Relaxed surfaces of RhVO4 (Cmcm)

Miller indices refer to the conventional cell with roughly a = 5.6 Å, b = 8.4 Å, c = 6.2 Å. A slab's termination, or an adsorbate's site, needn't be the most stable one. Unless it was free, the lattice is the bulk crystal's, which may come from another functional.

A (010) slab (48 O, 12 Rh and 12 V atoms), relaxed in r2SCAN+U:
72
Lattice="5.5555 0 0 0 12.4025 0 0 0 27.1137" pbc="T T F"
O 1.541 4.806 7.419
O 3.857 11.349 7.407
O 1.074 10.652 7.612
O 4.382 4.277 7.74
V 2.532 10.967 8.436
V 2.91 4.657 8.479
Rh 4.985 10.265 8.609
Rh 0.431 4.007 8.806
O 5.534 2.105 8.918
O 0.262 8.561 9.125
O 3.169 9.626 9.45
O 2.327 3.37 9.543
O 0.26 5.839 9.524
O 3.029 5.971 9.521
O 2.419 12.221 9.553
O 5.284 11.839 9.685
V 5.453 1.028 10.196
V 0.172 7.333 10.25
O 3.976 1.379 11.163
O 1.312 1.332 11.311
O 1.625 7.567 11.268
O 4.243 7.551 11.264
Rh 2.917 9.147 11.439
Rh 2.669 2.929 11.458
Rh 2.892 6.028 11.49
Rh 2.695 12.242 11.506
O 4.095 4.379 11.626
O 1.508 10.608 11.695
O 1.493 4.527 11.753
O 4.092 10.733 11.755
V 5.543 4.426 12.738
V 0.037 10.645 12.757
O 2.813 2.639 13.422
O 2.844 8.831 13.401
O 2.801 6.188 13.472
O 2.848 12.398 13.489
O 0.036 3.092 13.707
O 5.554 9.291 13.703
O 5.499 5.727 13.762
O 0.081 11.939 13.794
V 2.831 1.338 14.448
V 2.828 7.533 14.43
O 4.33 1.42 15.444
O 1.326 7.622 15.414
O 1.355 1.309 15.511
O 4.279 7.488 15.546
Rh 0.158 2.938 15.691
Rh 0.149 6.028 15.721
Rh 5.495 9.128 15.686
Rh 5.505 12.244 15.754
O 1.523 4.442 15.878
O 1.227 10.653 15.915
O 4.162 10.66 15.918
O 4.416 4.469 16.029
V 2.679 10.43 16.933
V 2.937 4.124 16.993
O 3.114 2.532 17.501
O 0.427 2.924 17.645
O 0.516 6.47 17.63
O 5.233 0.322 17.742
O 2.586 8.934 17.652
O 5.37 9.069 17.658
O 2.58 11.657 18.06
O 2.859 5.199 18.273
Rh 2.413 7.103 18.371
Rh 3.414 0.958 18.579
V 5.49 7.755 18.698
V 0.311 1.662 18.755
O 4.017 7.372 19.436
O 1.77 1.345 19.578
O 4.542 2.041 19.784
O 1.303 7.904 19.757

A (010) slab (24 O, 6 Rh and 6 V atoms), relaxed in r2SCAN+U:
36
Lattice="5.5555 0 0 0 6.2012 0 0 0 27.356" pbc="T T F"
O 0 0.212 7.423
O 0 2.888 7.423
V 0 1.55 8.315
O 1.529 1.55 9.392
O 4.027 1.55 9.392
Rh 2.778 0.012 9.572
Rh 2.778 3.088 9.572
O 1.485 4.651 9.688
O 4.071 4.651 9.688
V 0 4.651 10.699
O 2.778 0.214 11.467
O 2.778 2.886 11.467
O 0 3.324 11.704
O 0 5.978 11.704
V 2.778 1.55 12.468
O 1.306 1.55 13.499
O 4.25 1.55 13.499
Rh 0 0 13.678
Rh 0 3.101 13.678
O 1.306 4.651 13.857
O 4.25 4.651 13.857
V 2.778 4.651 14.888
O 0 0.224 15.653
O 0 2.877 15.653
O 2.778 3.315 15.889
O 2.778 5.987 15.889
V 0 1.55 16.657
O 1.485 1.55 17.668
O 4.071 1.55 17.668
Rh 2.778 3.113 17.784
Rh 2.778 6.189 17.784
O 1.529 4.651 17.964
O 4.027 4.651 17.964
V 0 4.651 19.041
O 0 3.313 19.933
O 0 5.989 19.933

A (112) slab (32 O, 8 Rh and 8 V atoms), relaxed in r2SCAN+U:
48
Lattice="5.0226 0 0 -1.1224 11.1422 0 0 0 23.8653" pbc="T T F"
O 0.28 1.731 6.754
O 3.269 3.971 7.22
O 3.596 6.851 7.376
O -0.448 9.543 7.643
V 4.673 3.097 7.66
Rh 2.25 5.528 7.966
O 0.768 4.229 8.142
Rh 4.92 0.274 8.16
V -0.529 7.96 8.311
O 1.103 7.155 8.676
O 2.28 10.435 8.885
O 4.169 1.978 8.992
O 3.613 8.039 9.733
O 0.764 0.105 9.933
O 2.57 5.409 9.918
V 1.358 10.661 10.252
O 1.535 2.746 10.361
Rh 1.981 7.252 10.502
Rh -0.102 1.745 10.811
V 2.406 3.961 11.072
O 1.38 9.106 11.134
O 3.273 0.66 11.161
O 0.354 6.451 11.391
O 4.057 3.409 11.534
O 2.916 7.34 12.331
O 1.596 4.297 12.474
O 0.57 1.642 12.731
O 3.7 10.088 12.704
V -0.456 6.787 12.793
Rh 2.052 9.003 13.055
Rh -0.031 3.496 13.363
O 0.415 8.002 13.504
V 0.592 0.087 13.613
O 4.402 5.339 13.947
O 1.186 10.643 13.932
O 3.359 2.709 14.132
O 2.803 8.77 14.873
O 4.693 0.313 14.98
O 0.847 3.593 15.189
V 2.479 2.788 15.555
O 1.182 6.519 15.723
Rh 2.053 10.474 15.705
Rh -0.3 5.22 15.899
O 2.398 1.205 16.223
V 2.299 7.651 16.205
O 3.377 3.897 16.489
O 3.703 6.777 16.646
O 1.67 9.017 17.112

A (221) slab (80 O, 20 Rh and 20 V atoms), relaxed in r2SCAN+U:
120
Lattice="10.0452 0 0 1.9501 13.238 0 0 0 25.401" pbc="T T F"
O 3.168 6.393 7.346
O 5.457 7.929 7.265
O 8.242 6.76 7.441
O 10.896 7.837 7.586
O 4.836 1.904 7.76
O 9.74 1.868 7.75
O 3.284 9.317 7.869
O 1.655 3.791 8.126
O 6.701 3.942 8.111
V 4.091 7.8 8.05
V 9.316 7.96 8.198
O 9.285 9.639 8.232
Rh 11.453 9.594 8.311
Rh 4.968 0.23 8.444
Rh 9.888 0.176 8.388
V 7.621 5.301 8.427
V 2.578 5.147 8.472
O 2.28 11.495 8.864
O 7.512 11.654 8.959
O 4.19 4.712 9.113
O 9.179 4.717 9.081
O 5.2 12.985 9.248
O 10.159 12.973 9.245
Rh 5.204 3.019 9.289
Rh 10.18 2.973 9.275
O 6.718 6.101 9.548
O 1.675 6.018 9.559
O 1.076 1.241 9.747
O 6.102 1.288 9.834
O 9.393 7.602 9.944
O 4.375 7.651 9.856
O 3.616 2.281 10.19
O 8.633 2.252 10.245
O 1.551 9.278 10.317
V 2.684 0.905 10.351
V 7.702 0.879 10.402
O 6.602 9.404 10.397
Rh 10.049 5.798 10.544
Rh 5.05 5.864 10.52
V 2.48 10.792 10.461
V 7.496 10.839 10.46
O 0.652 3.955 11.039
O 5.717 4.017 11.049
O 4.137 10.625 11.079
O 9.191 10.565 11.139
Rh 5.012 8.797 11.437
Rh 10.016 8.746 11.49
O 11.72 11.777 11.503
O 6.678 11.855 11.509
O 3.393 5.67 11.596
O 8.378 5.653 11.607
O 5.887 7.05 11.928
O 10.903 6.972 11.953
O 2.572 0.326 12.069
O 7.623 0.276 12.105
O 3.362 8.225 12.424
V 2.561 6.768 12.515
V 7.567 6.757 12.536
O 8.435 8.183 12.525
Rh 10.082 11.628 12.623
Rh 5.065 11.689 12.599
O 4.762 1.896 12.696
V 0.591 3.31 12.706
V 5.63 3.322 12.685
O 9.835 1.853 12.797
O 5.574 9.803 13.116
O 10.625 9.753 13.153
O 7.31 3.029 13.293
O 2.294 3.106 13.268
O 4.819 4.426 13.614
O 9.804 4.409 13.626
Rh 3.181 1.333 13.731
O 3.427 11.54 13.719
O 8.469 11.462 13.712
Rh 8.185 1.282 13.784
O 11.01 12.691 14.142
O 5.957 12.752 14.082
O 2.5 6.124 14.182
O 7.48 6.062 14.173
Rh 8.147 4.215 14.701
Rh 3.148 4.281 14.677
O 6.595 0.675 14.824
V 5.495 9.2 14.819
V 2.622 12.525 14.76
V 7.651 12.478 14.762
O 1.601 0.801 14.905
V 10.513 9.174 14.871
O 4.564 7.827 14.976
O 9.581 7.797 15.031
O 3.804 2.477 15.277
O 8.822 2.428 15.366
O 7.095 8.79 15.388
O 2.076 8.838 15.474
O 6.479 3.978 15.674
O 1.477 4.061 15.662
Rh 3.018 7.106 15.947
Rh 7.993 7.06 15.933
O 4.988 10.344 15.976
O 9.947 10.332 15.973
O 4.018 5.361 16.14
O 9.007 5.367 16.108
O 7.636 11.662 16.263
O 2.822 11.822 16.357
V 10.62 4.932 16.749
V 5.576 4.778 16.794
Rh 8.229 9.849 16.777
Rh 3.309 9.902 16.834
Rh 1.744 0.485 16.91
O 3.912 0.44 16.989
V 3.881 2.118 17.023
O 6.496 6.137 17.11
O 1.497 6.288 17.095
V 9.106 2.279 17.171
O 9.913 0.761 17.352
O 3.457 8.211 17.471
O 8.361 8.175 17.461
O 2.301 2.241 17.635
O 4.955 3.319 17.78
O 10.029 3.686 17.875
O 7.74 2.15 17.957

A (011) slab (40 O, 10 Rh and 10 V atoms), relaxed in r2SCAN+U:
60
Lattice="5.5555 0 0 0 10.4162 0 0 0 26.8087" pbc="T T F"
O 0 1.588 7.283
O 0 6.585 7.31
O 1.395 9.109 7.385
O 4.16 9.109 7.385
V 0 8.256 7.911
Rh 2.778 10.011 8.42
Rh 0 5.052 8.458
V 0 1.641 8.872
O 0 3.261 9.368
O 1.491 0.777 9.496
O 4.065 0.777 9.496
O 0 8.151 9.587
O 1.307 5.673 9.793
O 4.248 5.673 9.793
O 2.778 8.663 9.754
O 2.778 3.218 9.869
V 2.778 4.79 10.384
Rh 2.778 1.52 10.866
Rh 0 6.735 10.942
V 2.778 8.642 11.427
O 2.778 10.23 11.867
O 2.778 4.788 12.036
O 1.31 7.8 12.059
O 4.246 7.8 12.059
O 1.48 2.292 12.255
O 4.076 2.292 12.255
O 0 5.267 12.294
O 0 10.28 12.394
V 0 1.458 12.859
Rh 2.778 3.362 13.404
Rh 0 8.57 13.404
V 0 5.266 13.95
O 0 6.86 14.415
O 0 1.458 14.514
O 1.48 4.433 14.554
O 4.076 4.433 14.554
O 2.778 1.936 14.773
O 1.31 9.341 14.75
O 4.246 9.341 14.75
O 2.778 6.911 14.942
V 2.778 8.499 15.382
Rh 2.778 5.204 15.942
Rh 0 10.405 15.867
V 2.778 1.934 16.425
O 2.778 3.507 16.94
O 1.307 1.051 17.016
O 4.248 1.051 17.016
O 2.778 8.478 17.055
O 0 8.99 17.221
O 1.491 5.948 17.313
O 4.065 5.948 17.313
O 0 3.464 17.441
V 0 5.083 17.937
Rh 0 1.673 18.35
Rh 2.778 7.129 18.389
V 0 8.884 18.898
O 1.395 8.032 19.424
O 4.16 8.032 19.424
O 0 0.14 19.499
O 0 5.136 19.526

A (111) slab (48 O, 12 Rh and 12 V atoms), relaxed in r2SCAN+U:
72
Lattice="7.9801 0 0 -2.4548 9.7406 0 0 0 25.6878" pbc="T T F"
O 3.512 8.878 7.276
O 5.083 3.648 7.489
Rh 5.236 8.993 8.014
O 2.479 4.18 8.123
O 5.572 7.001 8.057
O 7.483 1.268 8.222
O 1.043 9 8.373
V 4.046 3.683 8.689
V 2.603 8.51 8.728
O -0.158 3.979 8.893
Rh 1.245 5.311 9.085
Rh 2.453 0.656 9.304
O 3.982 1.931 9.349
O 2.68 6.781 9.265
O -1.371 9.068 9.34
V -0.234 2.366 9.465
V -1.648 7.257 9.536
O -0.15 6.569 9.709
O 4.599 4.785 9.907
O 3.159 9.503 9.972
O 1.317 2.061 10.053
O 6.612 2.23 10.92
O 1.835 5.047 10.943
Rh 3.575 6.091 10.949
Rh 4.849 1.246 11
O 5.319 7.091 10.999
O 3.129 0.194 11.072
O 3.985 2.717 12.038
O 2.691 7.582 11.979
O 0.459 0.436 12.121
O -0.805 5.281 12.119
V 0.756 4.825 12.421
V -0.454 9.704 12.498
O 5.708 0.536 12.705
O 4.413 5.392 12.688
Rh 7.255 1.842 12.822
Rh 5.974 6.671 12.866
O 0.836 3.122 12.999
O -0.459 7.978 12.983
V 3.248 8.55 13.19
V 4.493 3.689 13.267
O 6.054 3.232 13.568
O 4.79 8.078 13.566
O 2.558 0.931 13.709
O 1.264 5.797 13.65
O 2.12 8.319 14.616
O -0.069 1.423 14.688
Rh 1.674 2.423 14.739
O 3.414 3.466 14.745
Rh 0.4 7.267 14.688
O -1.362 6.284 14.767
O 3.932 6.453 15.634
O -0.364 8.751 15.716
O 0.65 3.729 15.781
O 5.399 1.945 15.979
V 6.898 1.257 16.152
V 5.483 6.148 16.223
O 1.268 6.583 16.339
O 4.165 9.186 16.347
O 2.569 1.733 16.423
Rh 2.797 7.858 16.383
Rh 4.004 3.203 16.603
O 5.407 4.535 16.795
V 2.646 0.003 16.96
V 1.204 4.831 16.999
O 1.752 9.254 17.315
O 5.746 7.246 17.466
O -0.322 1.513 17.631
O 2.771 4.333 17.565
Rh 5.538 9.261 17.674
O 0.167 4.866 18.199
O -0.718 9.376 18.412

A (201) slab (80 O, 20 Rh and 20 V atoms), relaxed in r2SCAN+U:
120
Lattice="7.9801 0 0 0.797 14.2524 0 0 0 27.2352" pbc="T T F"
O 7.488 9.087 6.53
O 0.769 1.211 7.419
O 5.925 1.187 7.867
O 1.966 8.719 7.891
O 5.116 11.939 7.917
V 8.08 8.812 7.964
O 0.446 4.695 8.104
Rh 7.394 -0.001 8.304
O 3.142 0.405 8.396
O 7.619 7.299 8.535
Rh 3.519 12.726 8.535
O 5.921 3.789 8.58
Rh 6.806 5.548 8.61
O 2.41 11.156 8.669
V 1.746 1.291 8.796
V 6.383 2.269 9.111
V 2.84 9.594 9.123
O 7.412 10.083 9.138
O 2.594 2.856 9.226
O 5.048 6.356 9.153
O 4.514 9.643 9.338
O 1.887 13.684 9.366
Rh 5.78 11.243 9.567
O 7.01 12.932 9.574
O 8.091 2.401 9.696
Rh 1.152 4.144 9.763
O 2.401 5.698 9.805
O 4.243 12.412 10.317
O 7.575 5.304 10.377
V 3.963 5.913 10.393
O 5.359 1.813 10.521
V 8.486 13.123 10.471
O 1.921 9.041 10.571
Rh 3.593 2.656 11.034
O 4.447 4.416 10.96
Rh 8.089 9.814 11.037
O 0.889 11.606 11.007
O 2.702 0.852 11.055
O 7.21 8.051 11.142
O 6.316 10.634 11.515
O 1.871 3.514 11.627
V 4.111 13.654 11.648
V 7.695 6.576 11.687
O 7.604 0.018 11.805
O 4.021 7.158 11.765
O 1.27 6.776 12.226
O 5.642 13.899 12.212
Rh 6.051 1.219 12.324
Rh 2.492 8.346 12.348
O 7.268 2.774 12.428
O 3.713 9.91 12.381
O 4.483 2.379 12.848
O 0.901 9.52 12.92
V 5.281 10.104 12.891
V 0.846 2.964 12.979
O 6.647 5.988 13.026
O 3.063 13.103 12.991
O 1.37 1.482 13.5
O 5.773 8.623 13.458
Rh 4.892 6.849 13.56
Rh 1.304 13.958 13.61
O 4.029 5.073 13.67
O 8.403 12.184 13.712
O 6.732 0.567 14.143
V 4.553 3.591 14.191
O 3.133 7.704 14.179
O 5.295 11.287 14.25
O 0.916 4.176 14.322
V 0.915 10.703 14.278
O 6.111 3.781 14.742
Rh 7.328 5.335 14.846
O 2.483 10.897 14.789
Rh 3.704 12.461 14.821
O 4.926 14.031 14.944
O 0.553 6.908 14.958
O 5.775 6.537 15.365
O 2.175 13.649 15.405
O 3.528 3.041 15.543
V 2.085 7.153 15.521
V 6.481 14.231 15.483
O 7.86 10.173 15.655
O 6.966 12.757 16.028
Rh 1.806 3.899 16.136
O 2.697 5.703 16.115
Rh 6.087 10.993 16.133
O 0.952 2.139 16.209
O 5.306 9.201 16.163
O 8.02 4.742 16.648
O 4.275 11.766 16.599
V 5.69 7.684 16.699
V 1.436 0.642 16.776
O 5.804 1.25 16.793
O 1.953 8.395 16.853
O 2.997 0.857 17.365
Rh 4.247 2.41 17.407
O 5.288 4.154 17.474
O 7.166 7.875 17.596
Rh 8.396 9.565 17.603
O 4.309 7.123 17.804
O 1.682 11.164 17.832
O 2.805 3.699 17.944
O 0.351 0.198 18.017
O 6.764 10.724 18.032
V 3.356 11.213 18.047
V 6.995 4.286 18.059
V 3.652 5.264 18.374
O 3.786 9.651 18.501
Rh 6.573 1.007 18.56
O 7.457 2.765 18.59
Rh 2.677 8.081 18.635
O 6.557 13.508 18.635
O 2.257 6.15 18.774
Rh 5.985 6.556 18.866
O 4.953 1.86 19.066
V 6.096 11.995 19.206
O 7.453 5.368 19.303
O 1.08 8.868 19.253
O 4.23 12.088 19.278
O 4.63 5.344 19.751
O 6.688 11.721 20.64

A (001) slab (32 O, 8 Rh and 8 V atoms), relaxed in r2SCAN+U:
48
Lattice="5.0226 0 0 -1.1224 9.2571 0 0 0 26.9625" pbc="T T F"
O 3.938 6.933 7.125
O 1.541 1.001 7.516
Rh -0.904 8.797 7.599
V -0.492 6.301 8.697
O 4.24 0.818 8.835
V 2.514 1.528 8.844
O 0.994 5.526 8.752
O 2.57 3.225 8.875
O -0.198 8.017 9.236
O 3.491 5.6 9.769
O 1.732 1.053 10.231
Rh 1.919 4.536 10.216
O 0.303 3.447 10.542
Rh -1.039 9.244 10.534
O 2.353 8.147 10.695
O 2.831 3.656 11.823
O 1.379 5.801 11.809
V 4.492 2.971 11.888
O 4.431 1.174 12.021
V 1.48 7.593 11.991
O -0.192 8.289 12.075
O 0.306 3.555 13.192
O 2.281 8.113 13.347
Rh 1.947 4.631 13.364
O 3.569 5.773 13.615
Rh -1.12 9.254 13.598
O 1.644 1.073 13.77
O 2.542 3.455 14.942
O 1.02 5.596 14.888
V -0.652 6.293 14.972
O 4.142 0.973 15.14
V 2.481 1.658 15.075
O -0.551 8.085 15.153
O 3.498 5.738 16.268
O 1.647 1.182 16.421
Rh 1.866 4.641 16.429
Rh 0.031 0.092 16.746
O 0.219 3.576 16.732
O 2.359 8.285 17.194
O 1.025 5.869 17.726
O 4.403 1.403 18.088
V 4.459 3.101 18.118
O 2.733 3.81 18.127
O -0.167 8.36 18.211
V 1.319 7.585 18.266
O 0.409 3.628 19.447
Rh 1.731 5.088 19.364
O 1.912 6.952 19.837

A (021) slab (48 O, 12 Rh and 12 V atoms), relaxed in r2SCAN+U:
72
Lattice="7.9801 0 0 3.8676 10.4162 0 0 0 25.0102" pbc="T T F"
O 2.334 1.864 7.457
O 4.193 8.7 7.758
O 8.172 4.407 8.29
O 7.499 1.501 8.385
O 5.996 6.749 8.449
O 9.283 7.063 8.364
O 9.82 9.877 8.499
Rh 5.592 1.475 8.585
V 4.59 7.363 8.815
V 2.51 1.817 9.031
O 5.459 3.528 9.01
Rh 9.793 5.28 8.999
V 7.224 3.244 9.074
Rh 3.774 10.089 9.176
V 8.954 8.495 9.269
O 3.646 5.888 9.444
O 7.316 8.841 9.423
O 4.02 1.237 9.545
O 2.623 3.53 9.658
O 1.597 0.433 9.807
O 4.603 8.492 10.228
Rh 4.305 4.276 10.563
O 7.628 3.198 10.668
O 9.045 5.666 10.708
O 9.531 8.313 10.84
O 7.134 0.35 10.915
Rh 6.216 9.396 10.96
O 4.993 2.72 11.705
O 5.86 5.137 11.654
O 7.837 10.242 11.845
O 6.923 7.823 11.98
O 3.143 4.854 12.058
V 9.6 5.442 12.286
Rh 6.734 3.464 12.405
V 7.626 0.143 12.486
V 3.946 1.487 12.524
O 2.392 2.074 12.517
O 5.067 9.972 12.493
Rh 8.705 8.582 12.605
V 5.839 6.603 12.724
O 8.516 4.223 13.03
O 4.316 7.191 12.952
O 7.602 1.804 13.166
O 10.446 9.326 13.305
O 9.579 6.909 13.356
O 4.438 1.28 14.095
Rh 1.244 2.65 14.051
O 5.908 3.732 14.17
O 6.394 6.379 14.302
O 7.812 8.848 14.342
Rh 3.154 7.77 14.447
O 2.856 3.554 14.782
O 1.994 1.196 15.203
O 4.836 8.516 15.352
O 7.551 0.392 15.465
O 8.123 3.204 15.587
O 3.813 6.157 15.566
V 6.485 3.551 15.741
Rh 3.685 1.957 15.835
V 8.215 8.802 15.936
Rh 5.646 6.766 16.011
O 9.98 8.518 16
V 4.949 10.228 15.979
V 2.869 4.683 16.195
Rh 5.98 0.154 16.425
O 5.619 2.168 16.511
O 4.072 0.129 16.625
O 6.156 4.983 16.646
O 9.444 5.296 16.562
O 7.267 7.639 16.72
O 3.266 3.346 17.252
O 5.125 10.182 17.553
